Relaxed structures: amorphous Ge19Ga13S40.8Te27.2

A learned potential made each cell by melting and quenching, and set its density. DFT then relaxed only the atoms.

A cell of the glass (Ga10Ge15S32Te21), relaxed in r2SCAN-D3:
78
Lattice="13.1488 0 0 0 13.1488 0 0 0 13.1488" pbc="T T T"
Ge 2.872 2.85 0.038
Ga 4.078 6.09 0.038
S 0.48 9.539 0.412
Ge 12.825 1.176 0.547
Ge 7.841 10.082 0.596
S 9.377 1.494 0.71
S 3.561 12.201 0.909
S 6.548 3.814 1.477
Ga 1.855 10.832 1.595
Te 12.445 3.547 1.725
Ge 4.305 8.56 1.842
S 11.413 7.01 2.026
S 9.344 10.837 2.092
Ga 7.779 2.086 2.155
Ge 10.06 5.155 2.207
S 4.504 6.419 2.241
S 6.348 9.438 2.189
S 3.207 2.554 2.265
Ge 2.855 0.394 2.481
Te 0.347 12.777 2.69
S 6.648 0.135 2.803
S 2.82 9.489 3.183
Ga 8.113 11.685 3.777
S 8.951 2.534 4.106
Ga 12.106 6.816 4.128
S 3.777 12.843 4.477
Ge 11.852 3.134 4.618
Te 1.56 6.603 4.59
S 5.438 3.027 4.836
Ge 5.791 0.795 4.892
Te 1.568 3.948 5.142
Te 10.106 13.114 5.092
S 10.963 5.212 5.197
Te 7.754 6.079 5.3
Ge 7.519 3.501 5.529
Te 6.627 10.353 5.467
Te 10.687 8.675 5.627
Te 5.118 6.72 5.729
S 0.588 0.741 5.827
Te 11.977 11.097 5.804
Ga 2.554 12.96 6.506
S 2.162 10.851 7.148
Te 6.488 12.527 7.167
Ga 9.655 1.204 7.534
S 7.847 2.61 7.534
S 11.349 2.787 7.568
Ge 0.053 1.668 7.742
Te 3.877 1.442 8.038
Te 0.987 7.058 8.033
Ge 11.585 7.755 7.957
Te 1.969 3.483 8.054
Te 5.155 6.804 8.514
Te 9.856 6.11 8.967
Ga 1.065 11.233 9.05
S 9.676 12.97 9.292
Te 7.31 8.341 9.404
S 0.243 0.304 9.475
Te 11.951 9.823 9.641
Te 5.952 10.788 9.959
Ge 0.423 7.81 10.483
Ga 11.252 0.673 10.628
S 2.377 11.153 10.896
S 7.688 2.844 11.001
S 11.302 2.904 11.107
Ga 10.395 6.67 11.501
S 5.764 5.684 11.794
S 12.61 6.447 11.883
Te 9.509 9.144 11.914
Ge 1.844 9.264 11.878
S 4.595 2.128 12.001
Te 7.079 12.042 12.173
S 1.424 1.42 12.345
Ge 9.465 3.08 12.3
Ge 6.186 3.619 12.447
S 11.712 12.743 12.569
S 3.905 8.473 12.68
S 2.208 4.911 12.827
S 9.314 5.255 12.965

A cell of the glass (Ga10Ge15S32Te22), relaxed in r2SCAN-D3:
79
Lattice="13.2188 0 0 0 13.2188 0 0 0 13.2188" pbc="T T T"
S 8.724 5.28 0.048
Te 11.98 7.186 0.062
Te 3.732 9.152 0.373
Te 5.842 7.381 1.176
Te 8.982 12.439 1.206
Te 4.788 11.455 1.396
Ge 2.064 0.962 1.636
Ge 11.882 3.774 1.731
Te 12.489 1.039 1.828
Te 9.555 9.761 1.842
S 0.738 4.728 1.966
S 4.136 4.581 2.491
Ge 2.294 3.311 2.646
S 5.397 1.061 2.7
S 7.699 4.165 3.111
Ga 5.705 3.253 3.395
Te 10.824 6.651 3.518
S 2.147 12.918 3.554
S 12.071 10.007 4.352
Te 11.323 4.125 4.535
Ge 5.501 0.212 4.764
Te 7.376 9.791 4.81
Te 3.068 9.761 4.903
Ga 8.661 4.186 5.124
Ge 1.458 0.796 5.344
Ga 12.105 7.943 5.34
Te 2.233 3.256 5.38
Te 7.848 12.437 5.419
Te 12.122 0.605 5.578
S 0.934 7.083 5.758
Te 5.163 2.625 6.012
Ge 3.973 11.885 6.04
Ge 12.154 11.241 6.166
S 7.949 2.323 6.305
S 8.245 5.942 6.469
S 5.172 7.236 6.903
Ge 1.74 8.814 6.879
Ge 6.396 9.168 7.143
S 2.445 13.126 7.114
S 10.257 11.471 7.25
S 11.323 7.806 7.556
S 0.325 10.386 7.719
S 10.671 3.822 7.987
Ga 9.857 6.051 7.99
Te 5.144 11.156 8.208
Ga 9.934 9.516 8.28
Ga 8.628 2.696 8.459
S 7.872 8.765 8.741
Ge 4.263 6.964 8.884
S 3.614 4.707 9.007
S 2.405 8.215 8.985
S 13.097 1.638 9.121
S 8.925 0.709 9.412
S 0.159 5.369 9.508
Ge 12.149 3.57 9.681
S 7.446 4.209 9.738
S 5.203 1.289 9.765
Ga 5.268 3.503 10.087
S 9.639 6.767 10.168
S 5.66 7.343 10.532
Ge 7.14 0.681 10.719
Ga 1.924 4.766 10.78
Te 10.357 10.419 10.814
Te 2.29 12.217 10.832
Te 12.572 8.821 11.047
S 6.875 11.691 11.006
Ge 0.756 1.148 11.14
S 11.106 3.485 11.648
S 2.007 2.801 11.928
Ge 10.423 5.613 11.856
Ga 7.561 3.798 12.069
Ga 4.694 6.2 12.225
S 2.467 6.386 12.236
S 5.254 3.988 12.347
Te 11.862 0.36 12.444
Te 1.03 10.648 12.608
S 7.639 1.599 12.678
Te 7.973 8.827 12.95
Ge 6.977 11.354 13.2

A cell of the glass (Ga10Ge15S32Te21), relaxed in r2SCAN-D3:
78
Lattice="13.1488 0 0 0 13.1488 0 0 0 13.1488" pbc="T T T"
Ga 10.046 10.917 0.043
Ga 8.081 0.572 0.181
S 6.182 12.413 0.465
Te 1.132 8.494 0.703
S 10.116 13.049 0.704
Te 1.181 5.797 1.324
Ga 2.395 12.142 1.28
S 7.203 2.355 1.417
Te 3.2 1.583 1.578
Te 10.555 8.821 1.661
Te 7.339 6.089 1.82
Ge 5.759 0.814 1.941
Te 6.302 8.616 1.979
S 0.284 12.028 2.13
S 12.276 2.194 2.25
S 3.822 10.903 2.532
S 10.854 5.25 2.926
Ga 2.418 9.161 3
S 8.657 11.539 3.223
Ge 0.057 0.623 3.454
Te 4.033 7.14 3.706
Ge 9.014 6.068 3.789
Ga 11.181 3.242 3.886
Ga 7.654 9.689 4.006
S 5.768 0.439 4.213
Te 2.421 1.583 4.249
S 9.084 2.177 4.499
Te 0.615 9.669 4.723
Te 1.977 5.459 4.846
Ga 8.052 12.985 4.769
Ge 7.989 4.042 4.946
Ge 3.856 12.186 4.961
Te 9.418 8.175 5.165
S 12.053 13.129 5.258
S 5.789 10.245 5.446
S 5.932 3.782 5.463
S 12.345 3.633 5.766
Ge 1.096 7.526 6.069
Ge 4.756 8.275 6.097
Ge 12.322 1.663 6.741
S 8.514 12.286 6.828
S 6.475 7.248 6.976
S 12.409 7.22 7.283
Te 4.936 0.65 7.361
Ga 5.936 5.074 7.419
Ga 6.453 11.636 7.356
S 1.086 1.256 7.801
Te 2.854 8.104 7.986
S 10.545 1.767 8.053
S 3.915 4.34 8.062
S 7.858 4.545 8.482
Te 0.176 11.056 8.47
Ge 0.279 8.511 8.836
Te 9.566 9.395 8.856
S 0.162 4.447 9.036
Te 5.59 10.385 9.431
Ge 0.748 2.456 9.698
Te 4.174 12.762 9.824
Ge 11.157 11.235 9.872
Ge 10.794 0.596 9.951
Ge 3.852 4.278 10.256
Ge 7.43 5.08 10.576
Te 8.416 1.578 10.827
S 2.701 2.382 10.823
Ga 0.751 5.651 10.846
S 12.878 7.704 10.805
S 6.92 7.219 11.024
S 12.575 1.331 11.13
S 2.965 6.094 11.12
Ge 8.768 8.542 11.161
S 5.713 3.901 11.435
Te 9.41 4.013 11.889
S 11.869 10.707 11.862
Te 3.249 9.322 12.124
S 8.07 10.324 12.226
S 2.284 11.517 12.257
Te 10.526 7.198 12.621
S 13.069 4.717 12.743

A cell of the glass (Ga10Ge15S32Te21), relaxed in r2SCAN-D3:
78
Lattice="13.1488 0 0 0 13.1488 0 0 0 13.1488" pbc="T T T"
Ge 3.013 1.975 0.071
S 4.536 10.82 0.214
Ga 5.458 12.975 0.234
S 7.556 12.281 0.68
Ge 10.961 11.788 0.77
Te 9.707 0.901 0.933
Te 8.593 6.085 0.979
Ge 3.324 7.314 0.972
Te 1.419 9.262 1.162
Te 12.035 2.496 1.269
Te 0.312 12.348 1.437
Te 1.875 5.264 1.547
Ga 12.053 8.287 1.653
Ge 6.256 9.991 1.77
S 4.139 0.749 1.913
S 7.244 2.691 1.982
S 10.384 9.917 2.083
S 4.971 7.72 2.441
Ge 8.355 4.365 2.931
Ga 5.376 2.278 3.14
S 12.001 6.866 3.369
S 1.437 2.152 3.603
S 4.902 11.029 3.585
Ge 1.029 6.544 3.717
S 4.355 4.16 3.757
S 11.577 0.12 3.888
S 1.687 8.786 3.875
S 10.245 3.725 4.028
S 8.463 12.145 4.062
Ga 3.976 8.933 4.155
Ga 9.752 10.247 4.351
S 7.381 5.272 4.723
Ga 0.331 0.688 4.925
S 8.169 8.719 4.902
Ge 2.763 3.258 4.985
S 6.036 1.22 5.106
Ga 6.396 11.964 5.084
Ge 9.726 0.784 5.153
S 11.669 10.083 5.505
S 1.677 12.081 5.59
Ge 9.265 4.701 5.793
Te 1.29 5.204 5.969
Te 4.696 7.819 6.314
S 10.568 6.384 6.512
Te 4.219 1.819 6.697
Ge 8.891 7.807 6.785
S 12.859 1.35 7.032
S 6.109 11.365 7.182
Ge 11.137 10.925 7.445
S 9.881 12.78 7.444
S 8.88 3.372 7.533
Ge 0.908 12.705 7.54
S 7.21 6.709 7.747
Te 2.799 8.142 8.199
Ga 7.986 11.699 8.326
S 12.94 11.168 8.719
Te 9.531 9.382 8.793
Ge 7.923 4.916 8.912
Te 2.736 0.34 9.291
Te 1.258 2.805 9.38
Te 5.5 4.375 9.649
Te 3.482 10.342 9.737
S 9.358 5.902 10.325
S 7.474 12.641 10.265
Te 2.419 4.427 11.125
Te 0.801 8.678 11.502
Ga 5.244 9.539 11.538
S 8.147 2.764 11.66
S 7.425 9.162 11.704
S 4.883 1.385 11.81
Te 4.306 7.054 11.789
Ga 8.253 11.261 11.834
S 10.56 10.973 11.914
Ge 9.324 4.541 12.119
Te 1.405 13.123 12.134
Ge 5.998 3.608 12.226
Te 11.918 4.068 12.181
Te 11.57 7.575 12.33

A cell of the glass (Ga10Ge15S32Te22), relaxed in r2SCAN-D3:
79
Lattice="13.2188 0 0 0 13.2188 0 0 0 13.2188" pbc="T T T"
S 12.42 5.66 0.431
Ge 4.361 0.676 0.457
Te 11.125 1.94 0.624
Te 1.585 5.63 0.741
S 9.905 8.239 0.773
Ge 12.066 7.834 0.921
Ga 10.365 12.657 1.016
Te 1.927 1.91 1.343
S 12.171 11.567 1.62
Ga 7.649 4.574 1.827
Te 5.186 10.248 1.94
S 8.334 12.743 2.019
S 5.808 3.385 2.207
Te 2.522 9.522 2.162
S 7.151 6.802 2.446
Ga 9.186 7.79 2.859
S 12.848 8.3 2.946
S 9.155 3.402 3.183
Te 2.321 13.137 3.181
Ga 11.764 10.279 3.346
Ge 6.822 2.523 4.096
S 3.832 6.147 4.051
S 9.542 9.87 4.076
Ge 8.612 11.975 4.077
S 10.493 6.605 4.278
Te 13.072 0.243 4.502
Ga 5.994 6.68 4.466
Ge 5.411 10.262 4.532
Ge 9.427 4.793 4.915
S 6.626 12.088 5.084
S 12.828 11.177 5.163
S 6.493 8.596 5.528
Te 1.918 3.128 5.572
S 3.531 10.713 5.656
S 0.87 6.725 5.78
Te 7.013 4.76 5.914
Ge 2.834 5.612 5.956
Te 10.09 13.103 5.991
Te 4.282 1.859 6.058
S 11.084 3.943 6.203
Ge 3.37 8.716 6.904
Te 10.995 8.605 7.045
Te 8.205 1.501 7.351
Ge 0.203 7.632 7.719
S 3.983 5.586 7.836
Ge 9.901 3.43 8.027
Te 1.166 12.85 8.036
Ge 0.699 2.39 8.117
Ga 4.341 3.346 8.221
S 1.475 9.323 8.246
S 8.937 5.311 8.808
S 6.689 8.429 8.835
S 8.809 11.332 8.921
Ga 10.652 6.725 9.002
Ge 10.692 10.109 9.234
S 6.39 3.276 9.273
S 12.825 6.157 9.266
S 5.214 13.108 9.268
Te 4.628 9.441 9.384
S 2.572 2.632 9.586
Ga 3.018 0.313 9.811
Te 11.411 2.705 9.992
Te 12.351 12.146 9.987
Ge 5.951 1.523 10.539
S 10.023 8.322 10.643
Ga 7.638 8.43 10.906
Te 3.466 7.427 11.107
Ge 8.466 11.742 11.085
S 7.825 0.719 11.625
Ga 9.55 2.436 11.794
Te 6.449 6.259 11.894
S 7.074 10.34 12.045
Te 2.766 12.241 12.046
S 4.742 2.4 12.129
S 10.4 11.611 12.104
S 0.022 8.894 12.53
Te 0.363 0.663 12.576
Te 8.787 4.868 12.681
Ge 2.019 8.147 13.209

A cell of the glass (Ga10Ge15S32Te21), relaxed in r2SCAN-D3:
78
Lattice="13.1488 0 0 0 13.1488 0 0 0 13.1488" pbc="T T T"
Te 1.896 8.917 0.142
Te 5.329 6.463 0.256
Te 4.1 2.8 0.634
Ga 10.177 5.711 0.72
Te 6.237 8.985 0.974
Te 1.884 4.293 1.174
Te 10.653 9.379 1.356
S 12.184 6.49 1.472
Te 7.835 1.914 1.552
Te 9.911 12.079 1.581
Ge 1.833 1.731 2.048
Te 6.886 4.23 2.646
S 0.039 10.754 2.809
Te 8.963 5.973 3.014
S 2.266 7.69 3.674
Te 6.551 8.812 3.7
Ge 11.452 11.92 3.699
Te 4.719 10.939 3.865
S 12.398 0.785 4.054
S 2.726 1.728 4.158
S 0.061 4.459 4.15
Ga 0.548 9.077 4.248
S 9.538 2.683 4.94
S 11.81 8.048 4.882
Ga 1.856 3.505 5.105
S 8.018 12.542 5.107
S 3.902 5.029 5.152
Ga 12.622 6.097 5.515
S 5.75 2.152 5.586
Ge 2.958 7.042 5.655
Ge 11.356 1.575 5.845
Ge 9.99 11.694 5.763
Ga 7.834 1.455 6.039
S 1.239 10.367 6.092
Ge 3.634 10.393 6.191
S 7.372 5.56 6.254
Ge 5.643 4.154 6.535
Ga 9.08 4.169 6.669
S 4.369 8.309 6.772
Te 9.387 9.429 6.919
S 1.201 6.676 7.093
S 11.15 5.14 7.197
S 1.459 3.351 7.331
S 10.86 13.064 7.267
Ge 12.441 3.204 7.355
Ga 0.557 8.839 7.655
Te 6.776 11.082 7.848
S 8.442 2.406 8.097
Te 4.244 12.179 8.063
S 4.961 4.1 8.612
S 1.08 13.131 8.628
Te 11.333 8.673 8.806
S 2.022 9.498 9.331
S 11.821 2.775 9.423
Ga 6.642 2.872 9.554
S 6.647 7.286 9.575
Ge 6.718 9.501 9.925
Ge 0.305 1.435 10.115
Ga 1.074 11.467 10.165
S 3.128 6.362 10.254
Te 5.652 0.627 10.525
S 1.954 2.823 10.665
Te 11.719 11.005 10.694
S 12.807 7.065 10.925
Ge 4.953 7.398 11.018
Ge 1.704 7.907 10.96
S 7.48 4.101 11.246
S 4.842 9.651 11.159
S 8.419 10.209 11.212
Te 9.496 0.58 11.265
Ge 3.382 1.431 11.636
S 9.198 6.802 12.1
Te 12.188 0.353 12.219
Ge 8.827 2.777 12.434
Te 2.247 12.348 12.368
Ge 8.706 8.754 12.896
S 10.743 3.734 12.973
Ga 12.663 7.949 13.056
